Relaxed structures from a DFT study of In on Si's site at the Si core of the basal 30° Shockley partial in SiC (P63mc)

They can include metastable forms and reference structures, such as a clean host or a free molecule. Learned potentials proposed many of the starting structures, and made any amorphous part.

The defect in the dipole's cell (C448InSi447, charge -1), relaxed in r2SCAN:
896
Lattice="19.1785 -20.1684 -0.681 18.2296 20.1684 0.7312 0 0 12.3107" pbc="T T T"
Si 11.868 0.265 0.046
Si 20.808 -2.201 0.126
C 15.393 -0.33 0.086
C 17.273 -17.956 0.197
Si 20.836 -17.333 0.198
C 20.89 -5.355 0.236
Si 19.101 -4.729 0.225
C 19.042 -2.834 0.154
C 24.375 -2.809 0.15
Si 15.488 -2.219 0.191
Si 26.149 -2.167 0.172
C 15.555 -15.431 0.289
C 20.889 -15.443 0.251
Si 19.114 -14.809 0.263
C 19.141 -12.913 0.292
C 24.501 -12.929 0.312
Si 15.586 -12.286 0.327
Si 20.925 -12.291 0.291
C 15.593 -10.401 0.325
C 20.93 -10.4 0.3
Si 17.369 -9.771 0.301
Si 22.713 -9.765 0.319
C 17.36 -7.878 0.282
C 22.702 -7.865 0.31
Si 15.582 -7.26 0.297
Si 20.916 -7.245 0.278
C 15.56 -5.375 0.27
C 26.259 -5.333 0.329
Si 13.78 -4.755 0.311
Si 24.459 -4.703 0.261
C 13.739 -2.862 0.275
Si 10.249 -2.318 0.337
C 13.808 -12.896 0.366
C 10.257 -10.387 0.428
C 26.286 -10.408 0.379
Si 12.037 -9.772 0.377
Si 28.07 -9.768 0.448
C 12.033 -7.89 0.356
Si 10.253 -7.285 0.418
Si 26.277 -7.225 0.376
C 10.249 -5.413 0.422
C 30.04 -2.887 0.419
C 28.063 -7.861 0.471
Si 8.479 -4.785 0.497
Si 29.911 -4.718 0.508
C 8.487 -2.907 0.536
C 31.69 -5.375 0.596
Si 8.668 0.247 0.592
C 3.224 -2.845 0.668
Si 5 -2.222 0.652
Si 31.757 -2.207 0.669
C 5.076 -0.328 0.75
C 31.882 -0.298 0.846
Si 3.327 0.312 0.78
Si 35.423 0.32 0.844
Si 30.154 0.386 0.937
C 3.427 2.202 0.875
Si 7.051 2.787 0.938
C 8.848 2.114 0.989
C 30.218 2.286 1.016
Si 33.74 2.845 0.968
C 7.09 4.683 0.995
Si 5.303 5.337 0.964
Si 7.112 7.859 1.038
Si 28.482 2.981 1.144
Si 10.698 5.296 1.121
Si 32.02 5.381 1.072
C 10.69 7.209 1.122
C 28.491 4.839 1.164
Si 26.709 5.424 1.243
C 26.708 7.302 1.233
Si 12.472 7.853 1.205
Si 28.488 7.907 1.174
C 12.465 9.751 1.214
Si 24.926 10.399 1.228
C 24.929 12.281 1.224
Si 12.479 12.915 1.248
C 24.995 2.254 1.318
C 12.497 4.682 1.258
C 23.18 4.754 1.323
Si 16.077 5.349 1.327
Si 21.404 5.372 1.342
C 16.053 7.244 1.283
C 21.383 7.264 1.309
Si 17.828 7.875 1.304
Si 23.153 7.897 1.285
C 17.819 9.763 1.293
C 23.149 9.777 1.266
Si 14.251 10.386 1.261
Si 19.597 10.398 1.293
C 14.26 12.281 1.282
C 19.606 12.291 1.3
Si 17.829 12.914 1.309
Si 23.159 12.908 1.271
C 17.858 14.803 1.341
C 23.176 14.791 1.302
Si 16.084 15.438 1.341
Si 21.412 15.43 1.339
Si 25.076 0.348 1.439
C 14.34 2.189 1.421
C 19.704 2.215 1.427
Si 12.524 2.786 1.353
Si 17.918 2.836 1.426
Si 23.223 2.863 1.372
C 17.865 4.725 1.358
C 16.142 17.333 1.404
Si 17.926 17.963 1.421
C 23.337 -0.298 1.524
Si 19.805 0.319 1.533
C 18.008 19.859 1.5
C 18.056 -0.322 1.573
Si 14.451 0.298 1.599
C 19.934 -17.959 1.724
Si 18.167 -17.329 1.744
C 16.389 -2.846 1.73
C 21.711 -2.824 1.689
Si 18.145 -2.21 1.683
Si 23.484 -2.187 1.679
C 12.662 -0.352 1.693
C 18.217 -15.438 1.796
Si 16.447 -14.804 1.828
Si 21.793 -14.816 1.798
C 21.818 -12.918 1.828
Si 18.252 -12.29 1.835
Si 23.606 -12.295 1.848
C 18.259 -10.401 1.839
Si 20.038 -9.768 1.836
C 14.694 -7.879 1.846
C 20.028 -7.873 1.82
Si 18.246 -7.252 1.813
C 18.221 -5.365 1.777
C 23.573 -5.338 1.811
Si 16.439 -4.739 1.79
Si 21.776 -4.719 1.769
C 26.95 -2.811 1.75
Si 12.827 -2.234 1.807
C 16.472 -12.91 1.857
Si 12.925 -12.271 1.916
C 12.928 -10.393 1.907
C 23.607 -10.4 1.865
Si 14.702 -9.77 1.867
Si 25.392 -9.763 1.909
C 25.382 -7.856 1.912
Si 12.913 -7.265 1.883
Si 23.595 -7.232 1.854
C 12.893 -5.378 1.866
Si 11.113 -4.758 1.944
Si 27.141 -4.672 1.878
Si 9.364 -9.773 1.976
C 9.362 -7.897 1.963
Si 7.589 -7.276 2.023
Si 28.963 -7.207 2.029
C 7.598 -5.401 2.046
C 28.97 -5.297 2.042
C 11.066 -2.832 1.951
Si 5.839 -4.751 2.106
Si 7.666 -2.259 2.118
In 28.991 -2.155 2.145
Si 32.582 -4.725 2.161
C 5.878 -2.857 2.165
C 32.635 -2.827 2.232
Si 2.351 -2.209 2.218
C 7.828 -0.368 2.196
Si 34.43 -2.204 2.27
C 2.424 -0.314 2.296
Si 0.669 0.318 2.32
Si 6.027 0.287 2.278
C 34.527 -0.306 2.373
Si 32.762 0.324 2.414
Si 27.638 0.593 2.369
C 6.127 2.174 2.445
Si 4.345 2.819 2.431
C 29.311 -0.065 2.508
C 32.848 2.222 2.503
C 4.395 4.712 2.488
Si 9.781 2.727 2.619
Si 31.096 2.875 2.573
C 9.791 4.644 2.624
C 31.13 4.765 2.619
Si 8.001 5.309 2.558
C 8.008 7.219 2.582
C 27.604 2.411 2.71
Si 29.371 5.424 2.697
C 29.377 7.303 2.706
Si 9.792 7.849 2.65
C 9.786 9.751 2.676
Si 11.568 10.394 2.744
Si 25.844 2.933 2.826
C 25.82 4.806 2.8
Si 13.395 5.329 2.798
Si 24.05 5.402 2.846
C 13.376 7.229 2.759
C 18.721 7.254 2.85
C 24.04 7.287 2.822
Si 15.155 7.864 2.81
Si 20.494 7.884 2.846
Si 25.817 7.905 2.778
C 15.146 9.754 2.807
C 20.487 9.77 2.83
C 25.815 9.779 2.76
Si 16.926 10.393 2.829
Si 22.262 10.402 2.81
C 11.568 12.298 2.771
C 16.936 12.289 2.843
C 22.269 12.29 2.812
Si 15.155 12.914 2.831
Si 20.497 12.914 2.84
C 11.607 2.135 2.895
C 22.354 2.23 2.931
Si 15.239 2.824 2.949
C 15.191 4.712 2.867
C 20.526 4.736 2.893
Si 18.745 5.36 2.89
C 15.185 14.805 2.864
C 20.52 14.8 2.872
Si 18.752 15.435 2.89
C 18.802 17.329 2.949
C 26.051 -0.243 2.992
Si 22.445 0.333 3.045
C 17.036 2.205 2.974
Si 20.576 2.846 2.952
C 15.401 -0.334 3.13
C 20.694 -0.311 3.091
Si 17.148 0.31 3.087
C 19.041 -2.834 3.237
Si 20.806 -2.2 3.21
C 17.273 -17.955 3.274
Si 20.837 -17.334 3.274
C 20.889 -15.443 3.328
Si 19.114 -14.81 3.339
C 15.56 -5.375 3.344
C 20.889 -5.355 3.316
Si 19.1 -4.729 3.305
C 13.74 -2.867 3.332
C 24.398 -2.788 3.271
Si 15.489 -2.222 3.256
Si 26.186 -2.131 3.256
Si 11.791 0.255 3.294
C 15.555 -15.431 3.367
C 13.808 -12.896 3.445
C 19.141 -12.914 3.369
C 24.499 -12.926 3.39
Si 15.586 -12.286 3.403
Si 20.925 -12.291 3.368
C 15.593 -10.401 3.4
C 20.93 -10.4 3.377
Si 17.369 -9.771 3.378
Si 22.713 -9.765 3.397
C 12.033 -7.89 3.433
C 17.36 -7.879 3.358
C 22.702 -7.865 3.389
Si 15.582 -7.26 3.375
Si 20.916 -7.245 3.357
C 26.267 -5.317 3.43
Si 13.781 -4.757 3.383
Si 24.468 -4.69 3.35
C 10.256 -10.386 3.507
C 26.287 -10.407 3.458
Si 12.037 -9.772 3.453
Si 28.07 -9.766 3.523
C 28.064 -7.857 3.548
Si 10.253 -7.286 3.486
Si 26.279 -7.216 3.464
C 10.248 -5.415 3.492
Si 8.476 -4.791 3.585
Si 29.913 -4.691 3.649
C 8.475 -2.917 3.647
Si 10.228 -2.317 3.598
C 31.687 -5.366 3.676
C 3.224 -2.845 3.739
Si 5.002 -2.222 3.721
Si 31.779 -2.194 3.816
C 5.085 -0.327 3.793
Si 3.331 0.311 3.836
Si 8.594 0.262 3.841
C 30.062 -2.86 3.882
Si 35.426 0.32 3.922
C 3.43 2.201 3.95
C 31.879 -0.287 3.957
Si 30.129 0.402 4.045
Si 7.037 2.802 4.023
Si 33.741 2.846 4.045
Si 5.3 5.342 4.042
C 8.813 2.137 4.085
C 30.221 2.285 4.138
C 7.082 4.693 4.074
Si 7.111 7.86 4.115
C 10.218 -0.507 4.16
Si 28.477 2.94 4.234
Si 10.7 5.297 4.195
Si 32.021 5.382 4.153
C 10.691 7.209 4.198
C 12.503 4.687 4.329
C 28.487 4.817 4.251
Si 26.712 5.42 4.321
C 26.709 7.3 4.311
Si 12.473 7.853 4.281
Si 28.487 7.909 4.253
C 12.465 9.751 4.292
C 23.15 9.778 4.345
Si 14.25 10.388 4.339
Si 24.927 10.4 4.306
C 24.93 12.282 4.301
Si 12.476 12.92 4.324
Si 23.16 12.908 4.346
C 24.995 2.265 4.392
Si 12.537 2.796 4.425
Si 23.223 2.865 4.448
C 17.863 4.724 4.436
C 23.18 4.755 4.4
Si 16.076 5.347 4.405
Si 21.404 5.373 4.42
C 16.052 7.243 4.361
C 21.383 7.265 4.387
Si 17.828 7.875 4.382
Si 23.153 7.898 4.363
C 17.819 9.763 4.371
Si 19.597 10.398 4.371
C 14.258 12.284 4.36
C 19.606 12.291 4.379
Si 17.829 12.915 4.388
C 17.858 14.803 4.42
C 23.176 14.792 4.375
Si 16.085 15.438 4.419
Si 21.412 15.431 4.414
Si 25.113 0.367 4.496
C 14.356 2.191 4.493
C 19.701 2.215 4.506
Si 17.915 2.835 4.504
C 16.142 17.334 4.482
Si 17.927 17.963 4.498
C 23.356 -0.286 4.588
Si 19.795 0.319 4.613
C 18.009 19.859 4.579
C 12.846 -0.367 4.75
C 18.037 -0.32 4.654
Si 14.536 0.297 4.661
C 19.937 -17.96 4.801
Si 18.169 -17.33 4.821
Si 21.777 -4.717 4.848
C 16.377 -2.842 4.809
C 21.713 -2.82 4.772
Si 18.138 -2.209 4.762
Si 23.483 -2.174 4.764
C 18.218 -15.439 4.874
Si 16.448 -14.804 4.906
Si 21.79 -14.812 4.876
C 16.471 -12.91 4.935
C 21.817 -12.915 4.905
Si 18.252 -12.29 4.913
Si 23.606 -12.295 4.927
C 18.258 -10.401 4.916
C 23.608 -10.4 4.943
Si 14.707 -9.775 4.945
Si 20.037 -9.769 4.913
C 14.704 -7.892 4.923
C 20.026 -7.873 4.898
Si 18.244 -7.252 4.891
Si 23.594 -7.232 4.931
C 12.926 -5.418 4.944
C 18.217 -5.364 4.855
C 23.572 -5.339 4.888
Si 16.433 -4.737 4.869
C 27.203 -2.736 4.875
Si 12.872 -2.261 4.88
Si 12.926 -12.271 4.994
C 12.929 -10.392 4.985
Si 25.392 -9.763 4.987
C 9.365 -7.889 5.041
C 25.383 -7.855 4.993
Si 12.93 -7.285 4.96
Si 11.153 -4.838 5.018
Si 27.189 -4.661 4.966
C 11.166 -3.008 5.02
Si 9.366 -9.77 5.055
Si 7.588 -7.278 5.102
Si 28.961 -7.227 5.109
C 7.591 -5.405 5.126
C 28.968 -5.336 5.131
Si 5.83 -4.757 5.184
Si 32.591 -4.719 5.239
C 5.846 -2.87 5.244
Si 7.603 -2.251 5.199
C 32.685 -2.827 5.333
Si 2.358 -2.209 5.296
Si 29.058 -2.154 5.252
C 7.616 -0.358 5.296
Si 34.456 -2.201 5.36
C 2.443 -0.314 5.372
Si 0.678 0.317 5.397
Si 5.93 0.303 5.369
C 29.177 -0.255 5.538
C 34.542 -0.303 5.453
Si 32.785 0.333 5.485
C 6.102 2.187 5.525
Si 4.334 2.831 5.511
C 32.856 2.227 5.585
C 4.389 4.719 5.565
Si 8.003 5.309 5.635
Si 9.8 2.74 5.686
Si 31.106 2.884 5.658
C 9.797 4.651 5.701
C 31.134 4.77 5.703
C 8.008 7.219 5.66
Si 9.793 7.849 5.727
C 27.593 2.375 5.783
Si 29.374 5.427 5.769
C 13.374 7.227 5.838
C 29.379 7.304 5.781
C 9.787 9.752 5.753
C 25.816 9.781 5.837
Si 11.569 10.393 5.821
C 11.569 12.296 5.848
C 10.244 -0.516 5.899
Si 25.839 2.927 5.901
C 15.189 4.712 5.948
C 25.822 4.8 5.88
Si 13.393 5.326 5.879
Si 24.052 5.4 5.923
C 18.721 7.254 5.928
C 24.042 7.285 5.899
Si 15.154 7.865 5.888
Si 20.494 7.884 5.924
Si 25.818 7.905 5.856
C 15.145 9.756 5.885
C 20.487 9.77 5.908
Si 16.926 10.393 5.907
Si 22.263 10.402 5.888
C 16.935 12.288 5.921
C 22.27 12.292 5.89
Si 15.155 12.915 5.909
Si 20.497 12.915 5.918
C 15.188 14.804 5.943
C 20.522 14.802 5.949
C 25.95 -0.285 6.044
C 11.638 2.153 5.955
C 22.356 2.231 6.008
Si 15.235 2.823 6.03
Si 20.577 2.847 6.029
C 20.527 4.736 5.971
Si 18.746 5.36 5.967
Si 18.754 15.436 5.968
C 18.806 17.331 6.027
Si 22.455 0.336 6.113
Si 27.597 0.552 6.145
C 17.033 2.206 6.056
C 15.392 -0.33 6.241
C 20.701 -0.31 6.164
Si 11.868 0.265 6.201
Si 17.143 0.311 6.185
C 19.041 -2.834 6.313
C 24.425 -2.801 6.332
Si 15.487 -2.219 6.347
Si 20.807 -2.199 6.287
Si 26.212 -2.142 6.333
C 17.276 -17.955 6.354
Si 20.837 -17.333 6.353
C 15.556 -15.43 6.447
C 20.889 -15.443 6.406
Si 19.115 -14.809 6.418
C 19.141 -12.913 6.447
Si 20.925 -12.291 6.446
C 17.36 -7.879 6.437
Si 20.915 -7.245 6.434
C 15.559 -5.375 6.425
C 20.889 -5.355 6.393
Si 19.1 -4.729 6.381
Si 24.47 -4.697 6.424
C 13.738 -2.862 6.43
C 13.808 -12.896 6.524
C 24.501 -12.93 6.467
Si 15.586 -12.285 6.483
C 15.593 -10.401 6.481
C 20.93 -10.4 6.455
C 26.286 -10.409 6.535
Si 12.036 -9.772 6.532
Si 17.369 -9.771 6.456
Si 22.712 -9.764 6.475
C 12.032 -7.89 6.512
C 22.701 -7.865 6.466
Si 15.581 -7.26 6.453
Si 26.282 -7.213 6.54
C 26.276 -5.303 6.503
Si 13.78 -4.755 6.466
Si 10.249 -2.318 6.492
C 10.257 -10.388 6.584
Si 28.069 -9.771 6.602
C 28.063 -7.864 6.628
Si 10.253 -7.285 6.573
C 10.249 -5.413 6.577
Si 8.479 -4.785 6.652
Si 29.893 -4.694 6.697
C 8.487 -2.907 6.691
Si 8.668 0.247 6.747
C 31.675 -5.349 6.752
C 3.225 -2.845 6.823
C 29.947 -2.798 6.794
Si 5.001 -2.222 6.807
Si 31.765 -2.193 6.857
C 5.077 -0.328 6.905
Si 3.328 0.312 6.935
C 31.889 -0.294 7.006
Si 35.428 0.322 7.002
C 3.428 2.202 7.03
Si 30.149 0.346 7.082
C 8.848 2.114 7.144
Si 7.051 2.786 7.093
Si 33.744 2.847 7.126
Si 5.303 5.337 7.119
C 30.208 2.25 7.192
C 7.091 4.683 7.15
Si 32.022 5.383 7.233
Si 7.112 7.858 7.193
Si 28.482 2.971 7.303
C 28.492 4.83 7.323
Si 10.698 5.296 7.276
C 10.69 7.209 7.277
Si 28.488 7.906 7.331
C 12.497 4.682 7.413
Si 26.711 5.42 7.398
C 16.053 7.245 7.438
C 26.709 7.299 7.389
Si 12.473 7.853 7.36
Si 23.154 7.896 7.441
C 12.465 9.751 7.37
C 17.819 9.764 7.448
C 23.15 9.776 7.422
Si 14.248 10.391 7.416
Si 19.597 10.398 7.449
Si 24.927 10.399 7.384
C 14.254 12.29 7.437
C 24.93 12.28 7.38
Si 12.471 12.926 7.401
Si 23.16 12.908 7.426
C 24.997 2.252 7.472
Si 12.524 2.786 7.508
Si 23.224 2.863 7.527
C 17.864 4.726 7.513
C 23.182 4.753 7.478
Si 16.077 5.349 7.482
Si 21.405 5.371 7.498
C 21.384 7.264 7.465
Si 17.828 7.875 7.46
C 19.606 12.291 7.456
Si 17.83 12.915 7.465
C 17.86 14.803 7.497
C 23.177 14.791 7.457
Si 16.087 15.439 7.497
Si 21.413 15.43 7.494
Si 25.075 0.348 7.59
C 14.339 2.189 7.577
C 19.703 2.216 7.583
Si 17.917 2.837 7.581
C 16.155 17.333 7.568
Si 17.934 17.963 7.58
C 18.054 -0.321 7.728
C 23.339 -0.298 7.678
Si 19.803 0.321 7.688
C 18.012 19.86 7.657
C 21.722 -2.823 7.844
Si 18.142 -2.21 7.838
Si 23.498 -2.184 7.837
C 12.661 -0.352 7.849
Si 14.451 0.298 7.754
C 19.936 -17.959 7.879
Si 18.171 -17.328 7.9
C 18.219 -5.365 7.932
Si 16.438 -4.739 7.946
Si 21.777 -4.719 7.924
C 16.386 -2.846 7.885
C 18.219 -15.438 7.952
Si 16.45 -14.804 7.984
Si 21.793 -14.816 7.954
C 16.473 -12.91 8.012
C 21.818 -12.918 7.983
Si 18.253 -12.29 7.991
Si 23.606 -12.296 8.004
C 18.259 -10.401 7.994
C 23.608 -10.401 8.02
Si 14.702 -9.77 8.022
Si 20.037 -9.769 7.991
C 14.693 -7.879 8.001
C 20.026 -7.874 7.975
Si 12.912 -7.265 8.038
Si 18.245 -7.253 7.968
Si 23.594 -7.233 8.009
C 12.893 -5.378 8.022
C 23.574 -5.338 7.965
Si 27.188 -4.656 8.048
C 27.202 -2.722 7.959
Si 12.826 -2.234 7.962
Si 12.925 -12.271 8.072
C 12.927 -10.393 8.063
Si 9.364 -9.774 8.132
Si 25.392 -9.763 8.063
C 9.362 -7.897 8.118
C 25.383 -7.854 8.066
Si 11.113 -4.758 8.099
C 11.066 -2.832 8.106
Si 7.59 -7.276 8.178
Si 28.962 -7.226 8.184
C 7.599 -5.401 8.201
C 28.972 -5.324 8.2
Si 5.84 -4.751 8.262
Si 32.583 -4.72 8.317
C 5.878 -2.857 8.32
Si 7.666 -2.26 8.273
Si 29.054 -2.156 8.302
C 32.646 -2.825 8.392
Si 2.355 -2.209 8.374
Si 34.442 -2.202 8.429
C 7.828 -0.368 8.351
Si 6.027 0.286 8.434
C 2.426 -0.314 8.452
C 34.529 -0.304 8.529
Si 0.673 0.319 8.476
Si 27.635 0.549 8.508
C 29.274 -0.287 8.625
Si 32.766 0.328 8.57
C 6.127 2.173 8.6
Si 4.345 2.819 8.586
C 4.395 4.711 8.643
C 32.85 2.222 8.66
Si 31.095 2.863 8.731
Si 8.001 5.308 8.713
C 8.008 7.218 8.737
Si 9.781 2.726 8.774
C 9.792 4.644 8.779
C 31.129 4.756 8.776
Si 9.793 7.848 8.805
C 9.787 9.75 8.831
C 27.62 2.371 8.866
Si 29.372 5.419 8.854
C 13.376 7.229 8.914
C 29.378 7.299 8.862
Si 25.818 7.902 8.934
C 25.815 9.778 8.915
Si 11.569 10.393 8.899
C 11.569 12.299 8.926
Si 25.852 2.915 8.983
C 15.19 4.712 9.022
C 20.526 4.736 9.049
C 25.828 4.791 8.956
Si 13.395 5.329 8.954
Si 18.746 5.36 9.045
Si 24.055 5.395 9.001
C 18.721 7.254 9.005
C 24.043 7.282 8.977
Si 15.154 7.866 8.965
Si 20.494 7.883 9.002
C 15.145 9.758 8.961
C 20.487 9.769 8.986
Si 16.926 10.394 8.984
Si 22.263 10.401 8.966
C 16.934 12.29 8.999
C 22.27 12.289 8.967
Si 15.153 12.917 8.987
Si 20.497 12.914 8.996
C 15.183 14.807 9.019
C 20.522 14.8 9.027
Si 18.755 15.435 9.045
C 26.05 -0.25 9.144
C 11.607 2.135 9.051
C 17.036 2.206 9.13
C 22.354 2.23 9.085
Si 15.239 2.824 9.104
Si 20.576 2.846 9.107
C 18.81 17.329 9.105
C 20.693 -0.312 9.244
Si 17.147 0.31 9.242
Si 22.443 0.333 9.198
C 15.401 -0.334 9.285
C 17.276 -17.955 9.429
Si 20.838 -17.334 9.43
C 19.039 -2.834 9.388
C 24.437 -2.791 9.406
Si 15.488 -2.222 9.412
Si 20.803 -2.201 9.36
Si 26.234 -2.125 9.428
Si 11.791 0.255 9.45
C 15.557 -15.43 9.521
C 20.89 -15.443 9.484
Si 19.115 -14.809 9.495
C 19.141 -12.914 9.525
C 24.499 -12.927 9.545
Si 20.925 -12.291 9.523
C 20.93 -10.401 9.532
Si 17.369 -9.771 9.533
C 17.36 -7.879 9.513
C 22.699 -7.868 9.542
Si 15.582 -7.26 9.53
Si 20.915 -7.246 9.511
C 15.56 -5.375 9.5
C 20.887 -5.357 9.468
Si 13.781 -4.757 9.539
Si 19.099 -4.729 9.458
Si 24.474 -4.694 9.5
C 13.739 -2.867 9.487
C 13.81 -12.895 9.598
Si 15.587 -12.285 9.558
C 15.593 -10.401 9.555
C 26.286 -10.411 9.611
Si 12.036 -9.772 9.608
Si 22.712 -9.767 9.551
C 12.033 -7.89 9.589
Si 10.252 -7.286 9.642
Si 26.281 -7.216 9.614
C 10.248 -5.415 9.647
C 26.275 -5.307 9.575
C 10.256 -10.387 9.662
Si 28.069 -9.773 9.678
C 28.062 -7.867 9.7
Si 8.476 -4.791 9.741
C 31.674 -5.351 9.83
Si 29.889 -4.7 9.774
C 8.475 -2.917 9.802
C 29.934 -2.804 9.821
Si 10.228 -2.317 9.753
C 3.226 -2.845 9.896
Si 5.003 -2.222 9.877
Si 31.752 -2.193 9.936
C 5.086 -0.327 9.949
Si 3.332 0.311 9.992
Si 8.594 0.262 9.997
C 31.862 -0.294 10.099
Si 35.427 0.322 10.078
C 3.431 2.201 10.105
Si 30.101 0.351 10.182
C 8.813 2.137 10.24
Si 7.037 2.802 10.178
Si 33.743 2.847 10.201
C 7.082 4.693 10.23
Si 5.3 5.341 10.198
C 10.218 -0.507 10.315
C 30.209 2.245 10.273
Si 32.023 5.383 10.304
Si 7.111 7.857 10.27
Si 28.475 2.923 10.393
C 28.488 4.804 10.405
Si 10.7 5.296 10.351
C 10.691 7.209 10.353
Si 12.473 7.852 10.437
Si 28.488 7.908 10.408
C 12.465 9.75 10.447
C 24.996 2.26 10.547
C 12.503 4.687 10.484
Si 26.714 5.413 10.477
C 16.052 7.243 10.516
C 21.384 7.264 10.542
C 26.71 7.295 10.466
Si 17.828 7.875 10.537
Si 23.154 7.895 10.518
C 17.819 9.763 10.525
C 23.15 9.776 10.499
Si 14.248 10.39 10.494
Si 19.597 10.398 10.526
Si 24.927 10.4 10.461
C 14.254 12.289 10.515
C 19.606 12.291 10.534
C 24.93 12.282 10.456
Si 12.471 12.925 10.481
Si 17.83 12.914 10.543
Si 23.16 12.908 10.502
C 23.177 14.791 10.53
C 14.356 2.191 10.649
Si 12.537 2.796 10.58
Si 23.224 2.863 10.602
C 17.863 4.724 10.591
C 23.181 4.753 10.555
Si 16.076 5.347 10.56
Si 21.405 5.372 10.575
C 17.86 14.803 10.574
Si 16.087 15.438 10.574
Si 21.413 15.431 10.569
C 16.153 17.333 10.634
C 23.354 -0.291 10.736
Si 25.11 0.363 10.654
C 19.701 2.215 10.661
Si 17.915 2.834 10.66
Si 17.933 17.963 10.652
C 18.01 19.859 10.734
C 18.037 -0.32 10.808
Si 14.536 0.297 10.817
Si 19.795 0.319 10.767
C 21.71 -2.823 10.911
Si 18.138 -2.21 10.916
Si 23.48 -2.18 10.9
C 12.846 -0.367 10.905
C 19.937 -17.96 10.957
Si 18.169 -17.33 10.977
C 18.218 -15.439 11.03
Si 21.79 -14.813 11.032
Si 18.244 -7.252 11.046
C 18.217 -5.364 11.01
C 23.57 -5.344 11.034
Si 16.433 -4.737 11.024
Si 21.776 -4.719 10.997
C 16.377 -2.842 10.964
C 27.186 -2.74 11.039
Si 12.872 -2.261 11.036
Si 16.448 -14.804 11.061
C 16.471 -12.91 11.09
C 21.817 -12.916 11.061
Si 12.926 -12.271 11.148
Si 18.252 -12.29 11.068
Si 23.605 -12.297 11.082
C 12.929 -10.392 11.14
C 18.258 -10.401 11.072
C 23.607 -10.402 11.098
Si 14.707 -9.775 11.1
Si 20.037 -9.769 11.068
Si 25.391 -9.766 11.139
C 14.704 -7.892 11.079
C 20.026 -7.873 11.053
C 25.38 -7.862 11.139
Si 12.93 -7.285 11.116
Si 23.593 -7.236 11.082
C 12.926 -5.418 11.099
Si 27.183 -4.669 11.126
Si 9.366 -9.77 11.209
C 9.365 -7.889 11.196
Si 11.153 -4.838 11.173
C 11.166 -3.009 11.176
Si 7.588 -7.278 11.257
Si 28.96 -7.234 11.257
C 7.591 -5.405 11.282
C 28.965 -5.346 11.266
Si 5.83 -4.757 11.34
Si 32.59 -4.723 11.394
C 5.846 -2.87 11.4
C 32.676 -2.829 11.45
Si 7.603 -2.252 11.355
Si 29.041 -2.165 11.357
Si 2.359 -2.209 11.452
Si 34.45 -2.202 11.496
C 7.616 -0.358 11.452
C 2.443 -0.314 11.528
Si 5.93 0.303 11.525
C 34.534 -0.304 11.601
Si 0.678 0.317 11.553
Si 32.774 0.328 11.638
C 29.167 -0.266 11.695
C 6.103 2.187 11.681
C 32.854 2.225 11.733
Si 4.335 2.831 11.667
C 4.389 4.719 11.721
Si 9.8 2.74 11.842
Si 31.104 2.882 11.796
C 31.134 4.769 11.844
Si 8.003 5.309 11.79
C 8.008 7.218 11.815
C 27.591 2.366 11.941
C 9.797 4.651 11.856
Si 29.375 5.426 11.921
C 29.379 7.303 11.934
Si 9.793 7.848 11.883
C 9.786 9.751 11.909
C 25.822 4.798 12.035
Si 13.393 5.325 12.035
C 13.374 7.227 11.993
Si 15.154 7.864 12.043
Si 25.818 7.904 12.01
C 15.145 9.755 12.038
C 25.816 9.78 11.992
Si 11.569 10.391 11.976
Si 22.263 10.402 12.043
C 11.569 12.294 12.003
C 22.27 12.291 12.045
C 10.245 -0.516 12.055
C 11.638 2.153 12.11
Si 25.839 2.924 12.058
C 15.189 4.712 12.103
C 20.527 4.735 12.125
Si 18.746 5.36 12.122
Si 24.052 5.399 12.079
C 18.721 7.254 12.082
C 24.042 7.285 12.055
Si 20.494 7.883 12.079
C 20.487 9.77 12.063
Si 16.926 10.393 12.062
C 16.936 12.288 12.076
Si 15.155 12.913 12.065
Si 20.497 12.915 12.073
C 15.188 14.803 12.095
C 20.522 14.801 12.104
Si 18.754 15.436 12.123
C 25.936 -0.294 12.2
C 17.034 2.206 12.212
C 22.357 2.229 12.162
Si 15.235 2.822 12.185
Si 20.578 2.845 12.184
C 18.806 17.331 12.183
C 20.702 -0.312 12.318
Si 17.144 0.311 12.34
Si 22.456 0.332 12.267
Si 27.587 0.537 12.316
